Relaxed surfaces of LaBi6SbS12 (P21/m)

Miller indices refer to the conventional cell with roughly a = 22.6 Å, b = 4.0 Å, c = 11.0 Å, beta = 88.9°. A slab's termination, or an adsorbate's site, needn't be the most stable one. Unless it was free, the lattice is the bulk crystal's, which may come from another functional.

A (31-3) slab (60 Bi, 10 La, 120 S and 10 Sb atoms), relaxed in r2SCAN+rVV10 with the first 82 atoms held:
200
Lattice="16.2508 0 0 7.7293 24.1357 0 0 0 29.3968" pbc="T T F"
S 13.383 23.752 12.131
S 16.784 8.811 12.201
S 8.911 0.817 12.322
S 0.991 1.557 12.285
La 3.89 2.133 12.292
Bi 15.803 22.405 12.296
S 8.112 14.903 12.444
Bi 11.62 0.359 12.491
S 18.62 21.912 12.604
S 16.773 15.9 12.695
Bi 19.718 16.639 12.695
S 16.142 4.958 12.885
S 21.982 23.198 12.883
Sb 13.328 3.989 13.121
S 8.619 6.136 13.145
Bi 21.34 20.688 13.07
Bi 14.13 14.701 13.213
S 7.73 20.128 13.199
S 11.449 14.159 13.445
S 15.794 19.34 13.419
S 11.023 21.373 13.413
Bi 8.713 22.729 13.373
Bi 18.529 10.77 13.492
S 16.22 12.126 13.451
S 10.894 3.227 13.72
Sb 6.186 5.375 13.744
S 19.513 13.371 13.666
Bi 13.113 18.798 13.652
Bi 5.903 12.811 13.794
S 3.372 4.406 13.98
S 5.261 10.301 13.981
Bi 7.524 16.861 14.17
S 10.47 17.599 14.17
S 8.623 11.587 14.26
Bi 7.894 9.004 14.374
S 19.131 18.596 14.42
S 10.602 8.546 14.543
La 15.623 7.23 14.573
S 18.522 7.807 14.579
Bi 11.44 11.094 14.568
S 2.73 0.553 14.664
S 13.86 9.747 14.733
S 14.318 2.493 14.817
La 17.217 3.069 14.824
Bi 12.879 23.341 14.829
S 5.988 1.753 14.854
Bi 8.696 1.296 15.023
S 5.188 15.84 14.977
S 15.696 22.848 15.137
S 13.849 16.836 15.227
Bi 16.794 17.575 15.227
S 11.329 -0.001 15.416
S 13.218 5.894 15.417
Bi 18.416 21.624 15.603
Sb 10.404 4.925 15.653
S 5.695 7.073 15.677
Bi 11.206 15.638 15.745
S 21.057 21.064 15.731
S 8.099 22.309 15.946
Bi 22.04 23.665 15.905
Bi 15.606 11.706 16.024
S 13.296 13.062 15.983
S 8.525 15.096 15.978
S 12.87 20.276 15.951
S 16.589 14.308 16.198
Bi 10.189 19.734 16.184
S 7.97 4.164 16.252
Sb 3.262 6.311 16.276
Bi 19.23 13.748 16.327
S 16.698 5.342 16.512
S 18.588 11.238 16.514
Bi 20.851 17.797 16.702
S 7.546 18.536 16.702
S 5.699 12.524 16.793
Bi 4.97 9.941 16.906
S 16.207 19.532 16.952
La 12.699 8.167 17.105
S 15.598 8.743 17.112
S 7.678 9.483 17.075
Bi 8.516 12.031 17.1
S 16.057 1.489 17.196
S 10.936 10.683 17.266
S 5.835 3.104 7.908
S 21.607 17.408 8.232
Sb 3.494 2.431 8.273
S 5.821 9.837 8.366
S 16.166 1.292 8.701
S 9.143 11.563 8.682
Bi 19.18 16.97 8.706
Bi 8.244 9.032 8.775
S 11.199 8.533 8.969
Bi 11.712 11.017 9.117
S 16.28 15.73 9.125
S 14.541 9.779 9.225
S 8.186 6.115 9.44
Bi 13.41 15.007 9.422
S 8.613 16.971 9.428
S 16.465 6.562 9.497
Bi 13.962 7.275 9.502
La 5.47 5.41 9.645
Bi 17.413 8.981 9.61
S 4.093 0.6 9.706
S 3.422 7.695 9.72
S 16.08 22.867 9.705
S 11.844 0.007 9.812
S 10.953 14.187 9.758
Bi 18.875 21.73 9.937
La 6.91 1.146 9.956
Bi 6.431 15.875 10.036
S 21.429 21.024 10.044
S 2.941 3.988 10.151
S 19.674 14.953 10.179
Bi 22.491 23.544 10.19
S 8.654 22.335 10.414
Sb 16.058 2.867 10.496
S 10.599 19.183 10.545
Bi 8.094 19.783 10.556
Bi 5.03 9.777 10.791
Bi 17.217 14.053 10.807
S 18.683 18.48 10.842
S 11.468 5.485 10.909
S 19 11.194 10.865
S 14.409 13.171 10.86
Bi 11.711 21.497 10.883
Bi 16.012 17.911 11.112
S 13.663 2.342 11.206
Sb 9.2 4.671 11.198
S 6.128 12.443 11.151
S 13.932 20.309 11.174
Bi 8.717 12.028 11.337
S 8.175 9.418 11.366
Bi 10.218 16.092 11.38
S 6.301 3.449 11.5
S 13.401 16.604 11.496
Bi 10.873 7.971 11.73
S 11.608 10.806 11.694
S 5.761 17.653 11.888
La 2.266 6.27 12.045
Bi 14.411 10.259 12.011
S 5.202 6.871 12.104
S 13.57 7.69 12.055
S 3.019 2.61 17.342
S 11.387 3.429 17.293
Bi 2.178 0.041 17.386
La 14.324 4.03 17.352
S 18.558 16.783 17.509
Bi 5.717 2.329 17.667
S 12.711 23.629 17.703
S 10.289 6.851 17.896
S 10.918 17.831 17.9
S 8.415 0.882 18.031
Bi 14.1 18.344 18.017
Bi 15.602 22.408 18.059
Sb 7.39 5.629 18.199
S 2.927 7.958 18.19
S 10.387 14.127 18.223
S 18.191 21.993 18.246
Bi 8.307 16.524 18.285
S 5.121 4.815 18.488
Bi 12.608 12.939 18.514
S 9.91 21.264 18.537
S 21.57 23.242 18.531
Bi 11.559 0.522 18.606
S 5.636 15.956 18.555
Bi 7.102 20.383 18.59
Bi 16.225 14.653 18.84
Sb 16.783 7.433 18.901
S 13.72 15.252 18.852
S 15.665 12.101 18.983
S 13.649 6.312 19.245
Bi 18.078 10.892 19.207
S 20.896 19.483 19.218
La 9.68 9.154 19.441
S 19.141 13.412 19.353
Bi 17.888 18.56 19.36
Bi 5.444 12.706 19.46
S 4.745 10.293 19.585
S 13.366 20.249 19.639
S 13.168 2.605 19.677
S 12.497 9.7 19.691
S 8.238 11.568 19.692
Bi 15.428 1.319 19.787
La 11.119 4.89 19.752
Bi 2.628 3.025 19.895
S 16.375 3.738 19.9
S 8.404 4.185 19.957
S 15.706 17.465 19.969
Bi 10.909 19.429 19.975
S 2.048 0.521 20.171
S 8.039 18.706 20.271
Bi 12.607 23.419 20.28
S 5.39 1.766 20.428
Bi 8.346 1.268 20.622
S 16.675 9.008 20.696
Bi 21.389 17.465 20.691
S 15.176 22.872 20.715
S 10.769 0.463 21.031
Sb 13.096 7.869 21.124
S 18.963 17.028 21.164
S 10.754 7.196 21.488

A (313) slab (60 Bi, 10 La, 120 S and 10 Sb atoms), relaxed in r2SCAN+rVV10 with the first 87 atoms held:
200
Lattice="16.2508 0 0 -7.229 23.9531 0 0 0 29.5744" pbc="T T F"
S 14.47 2.166 12.082
La -4.933 21.67 12.112
S -2.186 12.963 12.248
La 9.988 17.412 12.218
Bi 11.248 13.539 12.322
S -3.857 18.98 12.413
Bi 11.75 3.408 12.498
S 6.468 12.033 12.531
S -2.034 22.112 12.482
S 9.11 3.922 12.754
S 13.96 5.881 12.782
Bi 0.045 7.183 12.805
Sb -1.043 19.879 12.845
S 1.39 20.848 12.865
S 6.297 22.707 12.923
S 8.828 14.686 13.049
S 1.046 4.671 13.084
Bi 3.589 23.168 13.083
Bi 3.727 5.238 13.248
S 2.99 7.753 13.274
S 1.176 13.78 13.279
Bi 4.158 13.107 13.36
Bi 5.203 1.139 13.521
S 8.185 0.466 13.602
S 6.37 6.493 13.607
Bi 5.634 9.009 13.634
S 8.315 9.575 13.798
Bi -1.457 15.032 13.798
S -6.696 23.514 13.832
S -4.165 15.493 13.958
S 0.741 17.352 14.016
Sb 3.175 18.321 14.036
Bi 9.315 7.064 14.076
S 11.652 8.365 14.1
S 0.251 10.324 14.127
S 2.893 2.213 14.35
Bi -2.39 10.839 14.383
S 4.165 16.088 14.399
S 5.989 19.219 14.468
Bi 14.364 0.707 14.559
S 11.547 1.284 14.634
La 8.394 20.788 14.663
S 11.141 12.081 14.799
La 7.064 16.529 14.77
Bi 8.324 12.657 14.874
Bi 8.827 2.526 15.05
S 9.469 18.098 14.965
S -4.958 21.229 15.034
S 3.544 11.151 15.083
S 6.186 3.04 15.306
S 11.036 4.999 15.333
Bi 13.372 6.3 15.357
Sb -3.967 18.997 15.397
S -1.534 19.965 15.417
S 3.373 21.824 15.475
S 14.373 3.789 15.635
S 5.904 13.803 15.601
Bi 0.665 22.285 15.635
Bi 0.803 4.355 15.799
S 0.067 6.871 15.825
S -1.748 12.898 15.831
Bi 1.234 12.225 15.912
Bi 2.279 0.257 16.073
S 3.446 5.611 16.159
Bi 2.71 8.126 16.185
S -1.968 23.537 16.154
S 5.391 8.693 16.349
Bi 11.87 14.149 16.35
S 6.631 22.632 16.384
S 9.162 14.611 16.51
Bi 6.391 6.182 16.627
S -2.182 16.469 16.568
Sb 0.251 17.438 16.587
S 8.728 7.483 16.651
S -2.673 9.442 16.679
S -0.031 1.331 16.901
Bi 10.937 9.956 16.935
S 1.242 15.206 16.951
S 3.065 18.337 17.02
Bi 4.211 23.778 17.111
S 8.623 0.401 17.185
La 5.47 19.906 17.215
La 4.14 15.647 17.321
S 8.217 11.198 17.351
Bi 5.4 11.774 17.425
S 6.546 17.216 17.516
S 8.369 20.347 17.585
S 3.186 0.46 7.794
Bi 0.702 0.88 8.211
S 14.035 2.172 8.523
S 6.299 1.166 8.692
Bi 11.056 3.001 8.783
S 6.076 12.136 8.928
S 6.492 19.091 9.044
S 8.665 3.825 9.135
Bi 3.661 12.569 9.344
S 10.02 17.87 9.317
Sb 8.781 19.94 9.3
Bi 4.16 2.282 9.426
S -4.33 21.004 9.443
S 1.149 3.02 9.542
La -1.889 22.439 9.61
S 0.657 13.797 9.733
La -3.349 18.439 9.802
S -0.942 19.802 9.848
S 0.97 22.98 9.827
Bi 14.852 3.962 10.121
Bi -2.058 14.417 10.057
S 12.128 4.834 10.191
S 9.376 12.633 10.201
S 0.597 6.929 10.304
Sb 1.962 20.848 10.389
S -7.039 23.507 10.403
S -4.536 15.511 10.506
Bi 13.724 0.078 10.561
S 4.016 5.501 10.564
Bi 3.055 7.843 10.573
Bi 7.931 1.863 10.702
Bi 7.198 13.783 10.677
S 4.235 21.717 10.746
S 5.928 8.595 10.783
S 4.075 14.632 10.771
S 11.109 1.399 10.889
Bi 6.959 6.268 10.997
S 9.356 7.318 11.135
Bi 8.792 10.019 11.144
S 11.327 10.467 11.212
S 3.466 0.454 11.292
S -1.218 16.42 11.329
Bi 1.642 15.614 11.363
S 3.133 11.112 11.528
S 3.519 18.09 11.508
Sb 5.88 19.084 11.466
Bi 12.362 8.132 11.573
S 5.752 3.059 11.79
Bi 0.527 11.693 11.787
S 8.854 20.142 11.826
S -1.657 9.301 11.859
S 7.096 16.961 11.929
Bi 1.191 1.62 12.116
S 0.638 10.321 17.663
Bi 5.857 1.709 17.827
S 3.229 2.193 17.798
S 8.132 4.116 17.863
Bi 10.452 5.483 17.932
S -4.328 19.186 17.933
Sb 9.577 18.208 17.963
Bi -2.397 21.691 17.986
S 2.994 12.894 18.149
S 0.405 20.944 18.085
S 11.43 2.986 18.159
S 13.402 6.065 18.393
Bi 14.122 3.255 18.499
S 11.559 11.989 18.521
S -4.91 22.7 18.638
Bi -0.105 7.365 18.684
Bi -1.511 11.567 18.719
S 11.209 15.575 18.729
Bi 8.314 23.521 18.722
S 0.576 4.786 18.775
S 2.528 7.875 18.844
Bi 9.044 13.354 18.866
S 3.738 21.859 18.947
S 6.26 13.842 19.032
Sb -2.745 16.472 19.04
S 6.002 6.669 19.233
S 13.328 0.733 19.291
Bi 3.711 5.304 19.333
S 10.585 8.561 19.308
Bi 7.856 9.45 19.376
Bi 1.221 23.011 19.425
S -1.762 14.338 19.633
S 0.123 17.501 19.572
La 2.517 18.908 19.609
S -1.507 23.507 19.684
La 1.11 14.864 19.817
Bi 2.828 0.829 20.027
S 5.327 10.386 19.957
Bi 2.284 11.062 19.978
S 3.512 16.337 19.987
Sb 6.628 17.354 20.075
S 5.413 19.438 20.105
S 5.271 3.141 20.204
S -2.275 9.594 20.327
Bi 7.532 4.302 20.385
S 8.929 18.131 20.385
S 0.376 1.353 20.461
S 8.613 1.914 20.747
Bi 11.091 2.706 20.749
Bi 11.596 10.462 20.683
S 0.144 12.187 20.731
S 10.471 5.193 20.892
Bi 13.148 6.313 20.934
S 8.683 11.247 20.955
S 13.864 3.889 21.225
Bi 5.719 12.556 21.264
Bi 0.569 4.598 21.382
S -0.441 6.989 21.389
S 3.242 12.904 21.65
S 2.973 5.499 21.751

A (21-1) slab (36 Bi, 6 La, 72 S and 6 Sb atoms), relaxed in r2SCAN+rVV10 with the first 40 atoms held:
120
Lattice="11.7209 0 0 -2.3558 23.8831 0 0 0 25.8292" pbc="T T F"
S 7.281 2.949 11.406
S 2.256 4.007 11.368
Bi 6.167 8.397 11.381
S 6.173 14.986 11.4
S 1.056 15.875 11.384
Bi 5.09 20.358 11.413
S 5.006 6.006 11.743
S 3.726 17.946 11.705
S 8.74 9.978 11.83
S 7.51 21.954 11.798
S 10.581 5.304 11.871
S 9.501 17.163 11.936
S 3.612 9.317 12.331
S 2.306 21.29 12.272
Bi 7.194 12.842 12.51
La 8.772 0.804 12.695
Bi 3.441 14.689 12.691
Bi 1.416 18.894 12.738
Bi 2.602 6.867 12.77
Sb 4.73 2.39 12.854
Sb 0.234 3.575 12.975
La 7.914 5.161 13.135
Bi 1.193 10.954 13.091
Bi -0.832 15.159 13.138
Bi 0.007 22.982 13.059
Bi 7.136 17.007 13.319
S -1.004 20.532 13.498
S 0.302 8.558 13.557
S 4.829 12.685 13.894
S 6.104 0.661 13.959
S 6.82 7.894 14.031
S 5.589 19.871 13.999
S -1.117 11.903 14.124
S 9.324 23.842 14.086
S 9.404 3.017 14.423
Bi 9.24 9.49 14.416
S 1.553 13.973 14.445
S 8.156 14.863 14.429
Bi 8.162 21.451 14.448
S 2.708 1.958 14.461
S 7.365 13.783 7.793
S 8.526 1.691 7.919
Bi 7.537 7.299 7.971
S 2.51 14.975 7.986
S 6.631 4.762 8.115
Bi 6.284 19.016 8.079
S 3.689 3.202 8.185
S 0.139 4.292 8.232
S 5.135 16.633 8.196
S 8.506 20.983 8.224
S 9.726 9.045 8.261
S -0.884 15.957 8.292
S 3.993 20.05 8.589
S 5.343 8.413 8.689
Bi 4.313 5.525 9.093
Bi 8.356 11.823 9.131
Bi 4.987 13.991 9.162
Bi 2.853 17.552 9.161
La 7.67 23.526 9.229
Sb 1.583 2.709 9.339
Sb 6.51 1.574 9.383
La 9.43 3.972 9.498
Bi 0.647 14.145 9.467
Bi 8.71 15.778 9.605
Bi 2.653 9.639 9.897
S 0.438 19.414 9.87
Bi 1.408 21.783 9.865
S 1.714 7.332 9.995
S 8.211 6.703 10.447
S 6.086 11.562 10.382
S 5.055 23.382 10.38
S 6.948 18.669 10.53
Bi 9.451 20.274 10.516
S -1.021 22.662 10.504
Bi 10.549 8.368 10.553
S 0.307 10.706 10.586
S 9.452 13.57 10.831
S 10.651 1.764 10.854
S 2.915 12.864 10.951
S 3.901 0.772 11.159
S 1.063 5.193 14.67
S -0.306 16.984 14.878
S 6.035 4.201 14.976
S 4.877 16.278 14.998
S 2.302 19.142 15.243
S 3.629 7.187 15.325
Bi 4.878 9.575 15.314
S 7.381 11.179 15.299
Bi 3.78 21.481 15.276
S 9.275 6.466 15.449
S 8.243 18.287 15.447
S 6.119 23.145 15.382
S 0.895 22.517 15.834
Bi -0.044 20.209 15.932
Bi 1.2 8.066 15.964
S 2.171 10.434 15.959
Bi 5.62 14.07 16.225
La 7.255 1.993 16.331
Sb 10.176 4.392 16.446
Bi 1.962 15.704 16.362
Sb 3.381 3.256 16.49
La 6.659 6.322 16.6
Bi 0.652 0.44 16.736
Bi -0.244 12.296 16.668
Bi 9.343 15.858 16.667
Bi 5.974 18.025 16.698
S 8.986 21.435 17.14
S 10.337 9.799 17.24
S 3.493 13.892 17.537
S 4.826 1.673 17.597
S 1.276 2.764 17.645
S 5.824 8.865 17.606
S 9.194 13.215 17.633
S 4.604 20.804 17.568
S 10.054 1.203 17.714
Bi 8.045 10.833 17.75
S 0.099 14.874 17.844
S 8.159 4.274 17.91
Bi 6.793 22.55 17.858
S 6.964 16.065 18.036

A (012) slab (48 Bi, 8 La, 96 S and 8 Sb atoms), relaxed in r2SCAN+rVV10 with the first 58 atoms held:
160
Lattice="13.5976 0 0 0.299 22.6387 0 0 0 28.6419" pbc="T T F"
Bi 7.607 13.251 12.076
S 11.179 8.158 12.249
S 11.24 19.486 12.185
Sb 11.179 0.631 12.32
S 7.825 7.064 12.292
S 7.929 18.427 12.259
Bi 11.424 11.56 12.393
S 4.82 0.54 12.639
S 8.487 10.871 12.734
S 5.03 11.952 12.682
S 8.696 22.283 12.776
Bi 2.093 11.263 13.022
S 5.691 15.759 13.123
Sb 2.338 22.193 13.095
S 2.276 3.337 13.23
S 5.587 4.396 13.156
S 2.338 14.666 13.167
Bi 5.91 9.573 13.34
La 6.404 20.744 13.59
Bi 13.22 3.83 13.764
Bi 13.362 15.241 13.758
Bi 3.278 5.725 13.93
S 3.289 8.989 13.907
S 13.48 10.034 13.893
S 13.61 21.278 13.879
Bi 3.513 17.053 13.993
S 3.522 20.21 13.969
S 10.694 16.556 14.273
S 0.532 17.666 14.289
S 10.655 5.188 14.353
S 0.493 6.298 14.369
Bi 7.674 5.801 14.649
S 7.665 2.644 14.673
S 11.304 12.82 14.749
S 7.899 13.865 14.735
Bi 7.91 17.129 14.712
S 11.175 1.576 14.763
Bi 11.422 7.613 14.884
Bi 11.565 19.024 14.878
La 4.783 2.11 15.052
Bi 5.277 13.282 15.302
S 8.911 19.517 15.412
Sb 8.849 0.661 15.547
S 5.496 7.095 15.519
S 8.849 8.188 15.475
S 5.6 18.458 15.486
Bi 9.095 11.591 15.62
S 2.491 0.571 15.866
S 2.7 11.983 15.908
S 6.157 10.902 15.96
S 6.367 22.314 16.003
Bi 13.361 11.294 16.249
S 3.362 15.79 16.35
Sb 13.606 22.223 16.322
S 3.258 4.427 16.383
S 13.606 14.696 16.393
S 13.544 3.368 16.457
Bi 3.58 9.603 16.566
S 1.995 5.261 7.944
S 1.782 16.573 7.885
S 12.254 2.84 8.185
S 12.553 13.975 8.333
S 2.415 12.862 8.41
Bi 12.685 5.702 8.505
Bi 12.795 17.077 8.467
S 2.161 1.666 8.613
La 9.614 2.051 8.878
S 10.277 6.765 8.899
Bi 2.565 7.543 8.885
Bi 2.572 18.887 8.91
Bi 10.168 13.268 9.04
S 10.093 18.408 9.013
S 13.684 19.525 9.023
Sb 13.521 0.889 9.145
S 13.687 8.2 9.088
Bi 0.286 11.738 9.202
S 7.293 0.522 9.412
S 7.354 11.958 9.45
S 10.834 10.859 9.58
S 11.073 22.363 9.696
S 4.713 14.599 9.834
S 4.816 3.314 9.877
S 7.943 4.312 9.922
Bi 4.545 11.651 9.99
S 8.01 15.507 10.093
Bi 2.281 3.727 10.203
Bi 2.193 15.057 10.2
Sb 4.774 22.367 10.222
Bi 8.314 9.753 10.325
La 8.901 20.757 10.375
Bi 5.785 5.569 10.736
S 5.633 9.11 10.682
S 2.252 10.169 10.687
S 5.917 20.27 10.696
S 2.44 21.316 10.684
Bi 5.93 16.783 10.753
S 13.022 5.226 11.039
S 13.006 16.562 10.978
S 2.85 17.612 11.106
Bi 9.969 5.761 11.222
S 2.938 6.484 11.201
Bi 10.024 17.097 11.191
S 13.488 1.553 11.561
S 10.041 2.675 11.574
S 13.646 12.803 11.591
S 10.261 13.838 11.612
La 7.163 2.141 11.791
Bi 0.176 7.627 11.874
Bi 13.814 19.013 11.854
Bi 10.971 3.841 16.788
Bi 11.011 15.227 16.768
La 4.024 20.713 16.851
S 0.926 9.016 17.03
S 11.139 10.051 17.051
S 1.146 20.179 17.068
S 11.297 21.301 17.081
S 8.249 16.37 17.441
Bi 1.218 17.094 17.42
S 8.337 5.242 17.536
Bi 1.163 5.757 17.451
S 11.763 17.628 17.603
S 11.778 6.292 17.664
S 5.27 2.584 17.946
Bi 5.257 6.072 17.889
Bi 5.402 17.286 17.906
S 8.747 1.538 17.958
S 8.935 12.685 17.955
S 5.554 13.744 17.96
La 2.287 2.097 18.267
Bi 2.874 13.101 18.317
Sb 6.413 0.487 18.42
Bi 8.994 7.797 18.442
Bi 8.906 19.127 18.439
S 3.177 7.347 18.549
Bi 6.642 11.203 18.652
S 3.244 18.542 18.72
S 6.474 8.255 18.808
S 6.371 19.54 18.765
S 0.114 0.491 18.946
S 0.353 11.995 19.062
S 3.833 10.896 19.192
S 3.894 22.332 19.23
Bi 10.901 11.116 19.44
Sb 11.264 21.965 19.497
S 11.101 3.329 19.619
S 1.094 4.446 19.629
Bi 1.019 9.586 19.602
S 11.098 14.654 19.554
Bi 8.615 3.967 19.732
S 0.911 16.089 19.743
Bi 8.622 15.312 19.757
La 1.573 20.803 19.764
S 9.026 21.188 20.029
Bi 12.099 17.152 20.137
Bi 11.99 5.777 20.175
S 8.772 9.992 20.232
S 12.232 8.879 20.309
S 12.531 20.014 20.457
S 9.192 17.593 20.698
S 9.405 6.281 20.757

A (011) slab (36 Bi, 6 La, 72 S and 6 Sb atoms), relaxed in r2SCAN+rVV10 with the first 40 atoms held:
120
Lattice="11.7209 0 0 0.3468 22.638 0 0 0 26.0133" pbc="T T F"
S 7.281 0.492 11.563
S 1.654 5.124 11.622
S 7.524 11.904 11.588
S 1.699 16.492 11.575
S 8.292 15.707 11.844
S 2.256 1.509 11.859
S 8.171 4.345 11.863
Bi 2.544 7.545 11.93
S 2.407 12.754 11.851
Bi 2.709 18.956 11.926
Bi 8.545 9.52 11.97
La 9.119 20.69 12.115
S 10.581 2.583 12.743
Bi 10.591 5.74 12.729
Bi 4.792 11.218 12.721
S 5.006 3.291 12.842
S 10.852 13.804 12.779
S 5.077 14.619 12.805
Bi 10.865 17.068 12.765
Sb 5.077 22.146 12.763
Sb 0.234 0.595 13.25
Bi 6.167 5.674 13.248
S 0.234 8.122 13.208
S 6.18 8.938 13.235
S 0.306 19.451 13.171
Bi 0.519 11.524 13.292
Bi 6.441 17.002 13.284
S 6.451 20.158 13.27
La 7.914 2.052 13.898
Bi 8.487 13.222 14.044
Bi 2.602 3.785 14.087
Bi 2.767 15.196 14.084
S 8.74 7.034 14.169
S 2.904 9.988 14.162
S 8.861 18.396 14.15
S 3.055 21.232 14.154
S 3.612 6.249 14.438
S 9.508 10.838 14.425
S 3.658 17.617 14.392
S 9.751 22.249 14.45
S 2.981 16.279 7.731
S 8.76 0.38 7.818
S 3.049 4.957 7.823
S 8.857 12.043 7.758
S 9.69 4.423 8.137
S 3.875 12.756 8.238
S 9.716 15.624 8.209
Bi 9.776 9.762 8.448
Bi 3.842 18.595 8.372
S 3.846 1.396 8.484
Bi 3.903 7.266 8.485
La 10.572 20.707 8.635
S 6.633 3.266 8.909
S 0.599 13.735 8.94
S 0.4 2.464 8.982
S 6.471 14.58 8.98
Bi 0.553 5.032 9.079
Bi 6.394 11.831 9.101
Bi 0.602 16.374 9.076
Sb 7.047 22.511 9.121
S 1.559 19.314 9.298
S 1.656 8.043 9.416
S 7.531 9.049 9.428
S 7.898 20.211 9.442
Bi 7.917 5.636 9.499
Bi 2.22 11.415 9.611
Bi 7.986 16.865 9.572
Sb 2.011 0.434 9.667
La 9.427 2.197 10
Bi 4.311 3.553 9.986
Bi 9.969 13.391 10.002
Bi 4.162 14.964 10.094
S 4.35 10.015 10.471
S 4.899 17.612 10.494
S 10.183 18.389 10.481
S 4.98 6.344 10.619
S 10.069 7.031 10.562
S 10.817 10.796 10.555
S 4.193 21.159 10.638
S 11.022 22.227 10.715
S 6.011 0.515 15.299
S 1.118 1.583 15.375
S 0.331 16.397 15.394
S 6.849 4.353 15.533
S 0.412 5.13 15.519
S 6.215 11.945 15.458
S 0.961 12.727 15.543
S 6.963 15.71 15.451
Bi 1.149 7.778 15.919
Bi 7.064 9.35 16.012
Bi 1 19.189 16.027
La 7.605 20.545 16.013
Sb 3.3 22.308 16.347
Bi 9.046 5.877 16.442
Bi 3.092 11.327 16.403
Bi 9.116 17.105 16.515
S 9.134 2.531 16.571
S 9.502 13.692 16.585
S 3.655 14.698 16.597
S 3.752 3.428 16.716
Sb 9.986 0.23 16.893
Bi 4.709 6.367 16.937
Bi 10.638 10.911 16.912
Bi 4.758 17.71 16.935
S 10.561 8.162 17.033
S 4.911 20.277 17.032
S 4.712 9.007 17.073
S 10.399 19.476 17.104
La 6.461 2.035 17.378
Bi 1.408 15.476 17.528
S 1.465 21.345 17.529
Bi 1.469 4.146 17.641
Bi 7.256 12.979 17.565
S 7.316 7.118 17.804
S 1.436 9.985 17.776
S 7.342 18.318 17.876
S 2.262 17.785 18.191
S 8.272 22.362 18.195
S 2.33 6.463 18.283
S 8.175 10.699 18.256
